Relaxed structures from a DFT study of randomly placed Si vacancies in Ru2Si (Pnma); 6.2 per 100 lattice sites, or 19% of the Si sites

They can include metastable forms, forms that only their symmetry keeps from distorting, and reference structures, such as a clean host or a free molecule. Many lattices were held, and may come from another functional. Learned potentials proposed many of the starting structures, and made any amorphous part.

A periodic cell (128 Ru and 52 Si atoms), relaxed in PBEsol with the lattice free:
180
Lattice="-10.488 -4.0093 -7.0574 -10.4802 3.9729 7.0668 0.0243 12.1032 -7.1333" pbc="T T T"
Ru -10.18 7.079 -12.238
Ru -7.549 8.756 -11.455
Si -11.905 9.124 -11.353
Si -11.338 5.069 -11.297
Ru -14.305 9.118 -11.169
Ru -8.953 4.832 -10.706
Si -9.401 7.312 -10.05
Ru -7.168 6.696 -9.972
Si -14.391 6.963 -9.97
Ru -11.947 7.047 -10.027
Ru -5.457 8.639 -9.659
Ru -10.569 9.327 -9.346
Ru -15.841 9.18 -9.07
Ru -10.589 0.969 -9.019
Ru -10.584 4.861 -8.948
Ru -7.937 9.002 -8.794
Ru -13.221 9.249 -8.67
Ru -13.202 5.019 -8.647
Ru -7.948 4.966 -8.165
Si -11.807 11.054 -7.878
Si -11.941 2.951 -7.798
Si -6.43 6.853 -7.79
Si -1.817 11.174 -7.791
Ru -9.555 2.904 -7.693
Si -6.631 3.072 -7.706
Ru -9.936 7.058 -7.737
Ru -4.516 11.192 -7.738
Ru -14.86 7.044 -7.584
Si -12.346 7.166 -7.637
Si -6.903 11.105 -7.637
Ru -9.526 -1.002 -7.467
Ru -9.468 11.017 -7.47
Ru -15.305 11.2 -7.47
Ru -6.077 8.985 -6.8
Ru -16.644 5.09 -6.685
Si -3.678 9.107 -6.656
Ru -17.872 11.187 -6.682
Ru -11.391 -2.987 -6.609
Ru -11.303 9.115 -6.583
Ru -5.243 5.078 -6.468
Si -8.827 8.879 -6.523
Ru -16.446 9.04 -6.473
Si -14.074 9.055 -6.473
Si -8.763 1.024 -6.425
Si -14.24 5.056 -6.401
Ru -11.755 5.102 -6.412
Si -14.198 0.955 -6.314
Si -9.362 5.026 -6.285
Si -9.038 -3.04 -6.225
Ru -11.188 0.919 -6.235
Si -19.524 9.177 -6.191
Ru -13.269 11.276 -5.955
Ru -2.617 6.792 -5.901
Ru -7.752 6.78 -5.799
Ru -13.011 -0.981 -5.552
Ru -12.998 2.858 -5.608
Ru -7.76 3.206 -5.61
Ru -18.31 7.125 -5.489
Ru -2.491 11.208 -5.534
Ru -7.666 -0.93 -5.429
Ru -7.767 10.843 -5.377
Ru -13.056 7.225 -5.283
Ru -10.434 3.135 -5.093
Ru -5.057 10.818 -5.053
Ru -10.403 6.951 -5.042
Ru -10.296 -1.259 -4.863
Ru -5.079 2.81 -4.923
Ru -15.618 3.129 -4.947
Ru -5.157 7.181 -4.946
Ru -16.044 11.168 -4.866
Ru -15.686 6.881 -4.783
Ru -10.461 11.074 -4.837
Si -6.607 9.026 -4.366
Ru -14.383 13.037 -4.446
Si -6.701 1.048 -4.304
Si -17.052 4.984 -4.274
Si -6.313 4.996 -4.322
Ru -3.203 8.956 -4.302
Si -11.834 9.081 -4.257
Si -11.959 12.963 -4.278
Si -16.732 1.059 -4.169
Ru -3.555 5.021 -4.216
Si -16.99 8.842 -4.203
Ru -9.036 1.113 -4.09
Ru -13.792 4.88 -4.051
Ru -19.451 5.096 -4.1
Ru -9.036 8.683 -4.114
Ru -14.392 9.315 -4.089
Ru -8.135 13.176 -4.082
Si -11.413 5.033 -3.955
Ru -8.811 5.107 -3.862
Ru -13.994 1.184 -3.761
Ru -12.29 -0.765 -3.117
Ru -12.265 2.808 -3.112
Ru -17.61 2.967 -3.056
Ru -7.238 7.014 -3.148
Ru -1.715 7.02 -3.138
Ru -12.929 11.001 -3.142
Ru -7.153 3.08 -3.003
Si -8.971 11.141 -2.978
Ru -6.551 11.353 -3.024
Ru -6.581 -1.186 -2.933
Si -3.903 -0.901 -2.929
Ru -17.88 6.968 -2.883
Si -14.187 7.019 -2.866
Si -4.043 7.012 -2.859
Si -8.995 -1.061 -2.829
Si -9.593 3.04 -2.818
Si -3.964 3.078 -2.837
Si -14.68 -0.916 -2.72
Ru -11.808 7.094 -2.677
Ru -5.279 1.116 -2.396
Ru -15.696 5.002 -2.269
Ru -5.299 8.992 -2.306
Ru -10.537 12.927 -2.332
Ru -10.681 9.494 -2.236
Ru -5.337 5.052 -2.099
Ru -15.829 8.77 -2.051
Ru -10.641 0.892 -2.011
Ru -15.821 1.174 -1.898
Ru -13.29 13.295 -1.905
Ru -7.934 9.272 -1.804
Ru -10.545 5.051 -1.746
Ru -2.724 1.141 -1.58
Ru -18.41 4.926 -1.601
Ru -7.907 0.924 -1.533
Ru -13.109 4.86 -1.497
Ru -2.704 4.99 -1.5
Ru -7.945 5.082 -1.372
Ru -7.927 13.245 -1.363
Ru -18.447 0.877 -1.343
Ru -13.303 0.869 -1.146
Ru -9.647 7.319 -1.103
Ru -13.287 8.874 -1.055
Ru -14.584 11.06 -0.973
Si -11.97 11.144 -0.943
Si -6.764 7.131 -0.838
Ru -9.894 15.022 -0.752
Si -17.218 2.908 -0.676
Si -11.995 2.863 -0.675
Si -1.43 3.083 -0.744
Si -6.822 2.914 -0.596
Ru -14.746 3.047 -0.561
Ru -14.775 6.871 -0.563
Si -6.849 11.156 -0.636
Ru -4.481 2.994 -0.512
Ru -4.405 7.044 -0.484
Ru -9.544 11.2 -0.517
Ru -9.57 2.939 -0.407
Ru -16.61 4.983 0.346
Ru -11.114 8.981 0.284
Ru -11.534 13.1 0.36
Ru -6.068 5.079 0.484
Si -8.712 9.077 0.485
Ru -11.165 0.893 0.57
Si -3.783 0.985 0.635
Si -14.156 5.009 0.709
Si -9.207 5.094 0.684
Si -8.744 0.939 0.763
Ru -11.573 4.848 0.764
Ru -6.206 0.948 0.899
Ru -16.306 1.171 0.868
Ru -12.948 7.346 1.146
Ru -7.821 7.022 1.333
Ru -13.001 2.739 1.506
Ru -7.767 3.16 1.593
Ru -10.428 6.962 1.741
Ru -10.433 11.032 1.903
Ru -5.131 3.145 2.073
Ru -15.49 3.322 2.068
Ru -10.33 2.756 2.152
Si -11.56 9.051 2.728
Ru -13.338 5.007 2.851
Ru -8.697 5.046 3.069
Ru -12.071 6.977 3.799
Ru -11.89 3.196 4.02
Si -9.525 7.057 4.085
Si -9.164 2.976 4.209
Ru -6.734 3.031 4.243
Ru -10.579 5.129 4.989

A periodic cell (128 Ru and 52 Si atoms), relaxed in PBEsol with the lattice free:
180
Lattice="5.2069 -12.0005 -0.0995 10.6453 8.1005 0.0029 -0.065 0.0925 14.079" pbc="T T T"
Ru 9.541 5.304 0.031
Ru 4.284 -6.803 0.21
Si 1.798 0.911 0.45
Ru 9.551 -7.121 0.494
Ru 15.279 -2.818 0.49
Ru 4.339 0.936 0.454
Si 12.38 1.184 0.499
Si 6.856 5.092 0.47
Si 6.656 -6.965 0.617
Ru 4.887 -2.957 0.582
Si 11.883 -3.028 0.58
Si 6.65 1.263 0.725
Si 11.895 5.145 0.654
Ru 9.888 1.101 0.818
Ru 7.818 -4.859 1.034
Ru 9.441 -2.77 1.221
Ru 13.306 -4.894 1.282
Ru 2.71 -1.188 1.288
Ru 13.357 -0.98 1.297
Ru 8.001 3.191 1.266
Ru 10.716 -5.023 1.448
Ru 2.713 -4.857 1.387
Ru 7.951 -9.081 1.55
Ru 7.901 -0.458 1.68
Ru 10.547 3.379 1.797
Ru 10.663 6.965 1.849
Ru 5.328 -8.699 1.97
Ru 5.417 2.972 2.053
Ru 5.288 -5.046 2.184
Ru 5.348 -0.95 2.369
Ru 7.057 -2.852 2.498
Si 3.714 -6.914 2.596
Ru 10.199 -0.782 2.6
Si 14.57 -3.011 2.704
Ru 7.375 -6.846 2.831
Si 9.749 -6.839 2.847
Si 3.955 -3.057 2.763
Ru 1.402 0.893 2.819
Si 3.909 1.118 2.826
Ru 11.98 1.176 2.819
Si 9.382 5.233 2.829
Ru 12.139 -2.806 2.904
Ru 7 5.055 3.043
Ru 1.589 -2.975 3.108
Ru 7.134 1.442 3.196
Ru 8.945 -4.588 3.414
Ru 8.698 3.101 3.827
Si 11.373 -4.807 3.905
Ru 3.27 -0.961 3.879
Ru 14.132 -0.914 3.873
Si 11.211 3.081 4.043
Si 6.52 -8.943 4.063
Ru 8.995 -8.803 4.058
Ru 3.006 -5.03 4.086
Si 6.624 -4.845 4.131
Ru 13.775 -4.849 4.07
Ru 8.043 -0.827 4.088
Si 0.847 -0.969 4.238
Si 11.814 -0.823 4.295
Ru 5.149 -6.924 4.589
Ru 5.161 -2.892 4.778
Ru 5.27 0.847 4.789
Ru 5.002 -10.86 4.913
Ru 10.349 -2.676 4.858
Ru 10.302 1.01 5.032
Ru 10.395 -6.687 5.091
Ru 10.384 5.139 5.117
Ru 7.786 -3.035 5.327
Ru 2.482 1.048 5.329
Ru 7.735 -6.811 5.433
Ru 13.214 0.888 5.431
Ru 2.477 -2.838 5.626
Ru 7.768 1.339 5.724
Ru 7.765 4.894 5.652
Ru 13.178 -2.482 5.768
Si 9.195 -4.918 6.122
Si 3.92 -0.977 6.179
Ru 5.792 3.011 6.17
Si 9.393 3.108 6.204
Si 3.705 -4.88 6.34
Ru 11.747 -4.657 6.349
Si 8.567 -8.989 6.376
Si 14.227 -4.694 6.357
Ru 6.313 -0.961 6.42
Si 8.899 -0.817 6.353
Ru 11.752 3.034 6.367
Ru 6.049 -8.905 6.474
Ru 6.056 -4.918 6.459
Ru 0.704 -0.927 6.596
Ru 11.278 -0.855 6.608
Ru 4.337 -7.023 7.264
Ru 9.622 -2.936 7.377
Ru 4.536 -2.937 7.536
Ru 4.318 0.982 7.451
Ru 9.309 -7.042 7.605
Si 11.707 -6.885 7.559
Ru 15.206 -2.721 7.592
Si 1.739 1.025 7.582
Si 12.277 1.118 7.603
Si 6.729 -6.905 7.676
Si 1.297 -3.018 7.746
Si 6.911 -2.918 7.668
Ru 9.54 5.263 7.721
Si 6.669 0.993 7.819
Ru 9.832 1.132 7.812
Si 11.975 -2.85 7.942
Ru 8.012 3.101 8.097
Ru 13.412 -0.931 8.236
Ru 8.06 -4.851 8.41
Ru 2.638 -1.138 8.386
Ru 2.731 -4.967 8.602
Ru 13.369 -4.71 8.609
Ru 8.068 -0.96 8.612
Ru 7.946 -9.158 8.673
Ru 10.786 -4.962 8.924
Ru 5.493 3.005 8.899
Ru 10.635 3.316 8.985
Ru 5.309 -8.748 9.132
Ru 5.385 -5.102 9.116
Ru 10.713 -1.103 9.115
Ru 5.311 -0.871 9.278
Si 3.74 -6.898 9.698
Ru 10.631 6.658 9.66
Ru 7.705 5.116 9.768
Ru 7.403 -6.917 9.937
Si 9.852 -6.862 9.911
Si 14.584 -3.056 9.881
Si 4.297 -3.037 9.871
Ru 1.293 0.725 9.939
Ru 11.974 0.978 9.904
Si 3.892 1.051 9.863
Si 9.581 -2.968 9.957
Ru 7.43 1.126 10.041
Ru 7.097 -2.934 10.132
Ru 1.89 -3.041 10.168
Ru 12.147 -3.163 10.47
Ru 9.02 2.817 10.694
Ru 13.855 -0.914 10.799
Ru 8.833 -4.894 10.971
Ru 3.114 -1.012 10.957
Si 6.72 -8.947 11.072
Ru 9.17 -8.771 11.102
Si 11.79 2.995 11.11
Si 6.452 3.062 11.087
Ru 8.996 -0.865 11.154
Si 6.43 -4.95 11.276
Si 6.664 -0.887 11.344
Ru 3.592 -4.879 11.371
Si 11.539 -0.928 11.446
Ru 5.156 -7.06 11.625
Ru 14.226 -4.8 11.654
Ru 10.557 5.224 11.711
Ru 5.071 -10.698 11.916
Ru 5.218 0.887 11.905
Ru 5.195 -2.726 12.057
Ru 10.376 1.205 12.133
Ru 10.517 -6.556 12.189
Ru 7.849 4.673 12.202
Ru 2.507 1.122 12.293
Ru 13.046 1.022 12.366
Ru 10.402 -2.922 12.461
Ru 7.776 -6.729 12.61
Ru 7.814 1.148 12.737
Ru 2.587 -2.864 12.782
Ru 13.17 -2.563 12.791
Ru 12.126 -4.898 12.927
Ru 7.757 -3.008 12.854
Si 3.865 -8.791 13.222
Ru 0.631 -0.865 13.245
Si 3.839 -0.902 13.248
Si 9.222 3.069 13.293
Si 8.638 -8.987 13.389
Si 9.356 -4.825 13.375
Ru 5.809 3.115 13.392
Ru 11.546 3.237 13.436
Ru 6.181 -8.862 13.473
Ru 5.64 -4.817 13.515
Si 8.778 -0.96 13.598
Ru 11.153 -0.785 13.818
Ru 6.206 -0.91 13.854

A periodic cell (128 Ru and 52 Si atoms), relaxed in PBEsol with the lattice free:
180
Lattice="-10.3954 -8.0039 0.1634 -10.4115 8.0262 0.0951 0.1772 0.0633 -14.3322" pbc="T T T"
Ru -5.864 -2.92 -13.926
Si -3.211 1.135 -13.779
Ru -11.082 -6.973 -13.732
Ru -10.627 -3 -13.687
Ru -11.248 1.133 -13.691
Ru -10.86 5.095 -13.73
Ru -16.304 -2.846 -13.596
Ru -5.617 1.125 -13.616
Si -8.875 1.138 -13.466
Si -19.053 1.093 -13.352
Si -13.986 -2.901 -13.306
Ru -16.247 1.079 -13.318
Si -13.955 5.167 -13.281
Ru -7.554 -0.819 -12.878
Ru -7.539 -4.704 -12.811
Ru -12.656 -4.82 -12.671
Ru -12.76 3.257 -12.689
Ru -2.198 -0.944 -12.557
Ru -17.942 -0.989 -12.5
Ru -7.6 3.176 -12.54
Ru -12.737 -0.972 -12.443
Ru -4.885 -1.038 -12.175
Ru -10.157 -0.823 -12.178
Ru -10.047 -5.162 -12.08
Ru -10.234 3.01 -12.061
Ru -15.424 3.208 -12.071
Ru -4.985 3.317 -12.131
Ru -9.904 7.451 -11.828
Ru -15.42 -0.982 -11.749
Si -6.316 -2.858 -11.576
Si -1.241 1.04 -11.459
Ru -13.947 1.161 -11.508
Si -11.219 -2.961 -11.422
Ru -8.681 -2.881 -11.407
Ru -3.602 1.205 -11.415
Si -11.39 5.198 -11.366
Si -11.553 1.02 -11.274
Si -6.132 0.976 -11.338
Ru -8.921 5.149 -11.322
Si -6.545 5.14 -11.331
Ru -8.472 1.096 -11.094
Ru -18.17 1.278 -11.139
Ru -13.533 -2.927 -10.892
Ru -13.74 5.084 -10.784
Ru -6.85 -1.001 -10.2
Ru -12.151 3.06 -10.164
Ru -11.839 -4.935 -10.009
Si -8.97 -4.885 -9.97
Ru -6.612 -4.747 -9.985
Si -9.185 -0.916 -9.973
Si -3.678 -0.783 -9.995
Ru -6.59 2.952 -10.004
Si -3.928 3.113 -9.964
Ru -11.722 -1.049 -9.896
Si -14.512 2.921 -9.852
Si -9.055 3.065 -9.906
Ru -1.309 -1.043 -9.808
Si -14.113 -0.896 -9.779
Ru -18.238 -0.815 -9.847
Ru -15.923 0.761 -9.614
Ru -10.018 -7.122 -9.453
Ru -5.3 -2.81 -9.163
Ru -10.262 -3.049 -9.131
Ru -15.687 -2.707 -9.145
Ru -5.096 0.951 -9.121
Ru -10.416 1.184 -9.12
Ru -10.558 4.853 -9.068
Ru -2.416 1.235 -8.846
Ru -13.165 1.068 -8.7
Ru -7.936 4.892 -8.745
Ru -7.755 0.913 -8.472
Ru -18.053 1.46 -8.329
Ru -12.854 -3.08 -8.227
Ru -8.027 -3.072 -7.776
Si -6.41 -0.961 -7.824
Si -17.143 -0.918 -7.75
Si -11.746 3.032 -7.82
Ru -13.517 4.808 -7.786
Ru -9.428 7.038 -7.799
Ru -9.851 -5.173 -7.735
Ru -9.66 -0.951 -7.654
Ru -15.465 2.829 -7.671
Ru -4.445 3.136 -7.715
Ru -4.017 -0.909 -7.589
Si -6.832 2.924 -7.592
Si -12.066 -0.932 -7.54
Ru -14.724 -0.917 -7.43
Ru -9.379 2.978 -7.429
Ru -11.169 -7.24 -6.878
Ru -5.513 -2.949 -6.652
Si -3.292 1.157 -6.652
Ru -10.704 -3.061 -6.615
Ru -16.559 -2.952 -6.551
Ru -11.145 5.091 -6.572
Ru -11.323 1.097 -6.535
Si -13.965 1.141 -6.432
Ru -5.714 1.059 -6.448
Si -8.726 5.03 -6.378
Ru -16.382 0.884 -6.264
Si -19.191 1.008 -6.251
Si -8.892 0.961 -6.289
Si -14.195 -2.921 -6.164
Ru -7.532 -4.849 -6.049
Ru -7.656 -1.128 -5.81
Ru -12.716 -4.771 -5.74
Ru -2.419 -1.47 -5.713
Ru -12.988 3.229 -5.749
Ru -18.079 -1.008 -5.433
Ru -12.908 -0.989 -5.361
Ru -7.644 3.021 -5.357
Ru -10.172 -5.226 -5.179
Ru -10.297 6.979 -5.108
Ru -5.081 -1.037 -5.006
Ru -10.268 -0.925 -5.029
Ru -15.507 3.046 -4.972
Ru -5.084 3.286 -5.005
Ru -10.383 3.181 -4.904
Ru -15.557 -1.229 -4.746
Si -1.161 0.916 -4.525
Si -11.334 -3.01 -4.276
Si -6.355 -3.029 -4.333
Ru -3.575 1.093 -4.289
Ru -8.749 -3.064 -4.237
Si -6.248 1.119 -4.153
Si -11.491 1.017 -4.1
Ru -13.967 1.009 -3.968
Ru -13.797 4.994 -3.993
Si -16.597 0.944 -3.946
Ru -19 0.966 -3.865
Ru -8.636 0.993 -3.934
Ru -8.46 5.03 -3.91
Ru -13.689 -2.967 -3.748
Ru -1.613 -1.112 -3.204
Ru -12.026 -5.062 -3.115
Ru -6.942 -5.014 -3.095
Ru -6.941 -0.99 -3.12
Ru -12.168 3.115 -3.113
Ru -17.324 -1.093 -2.889
Ru -6.707 3.123 -2.854
Si -9.35 -5.037 -2.835
Si -9.33 -1.059 -2.809
Ru -11.95 -1.023 -2.823
Si -4.032 -0.963 -2.837
Si -9.207 3.035 -2.753
Si -4.073 3.009 -2.836
Si -9.398 7.008 -2.793
Si -14.586 2.984 -2.661
Si -14.408 -0.935 -2.543
Ru -5.235 -2.986 -2.102
Ru -10.439 -7.037 -1.963
Ru -10.447 -3.089 -1.978
Ru -5.263 0.93 -1.976
Ru -10.5 5.011 -2.049
Ru -10.431 1.122 -1.896
Ru -15.687 -2.813 -1.804
Ru -15.682 1.02 -1.727
Ru -2.623 0.957 -1.699
Ru -7.894 -2.966 -1.538
Ru -13.08 1.051 -1.42
Ru -13.073 4.998 -1.377
Ru -18.258 0.97 -1.263
Ru -7.841 0.996 -1.28
Ru -7.935 5.021 -1.345
Ru -13.028 -3.04 -1.183
Si -6.685 -5.042 -0.688
Si -6.61 -0.959 -0.701
Si -11.834 -5.036 -0.618
Si -1.586 -1.051 -0.643
Si -11.906 3.052 -0.647
Ru -4.417 3.043 -0.492
Ru -9.397 -4.995 -0.353
Si -12.098 -1.005 -0.367
Ru -9.649 -1.001 -0.414
Ru -4.188 -0.996 -0.371
Si -17.139 -0.932 -0.44
Si -6.844 3.007 -0.397
Ru -9.462 3.137 -0.274
Ru -14.658 2.954 -0.218
Ru -9.482 6.951 -0.249
Ru -14.701 -0.799 -0.004
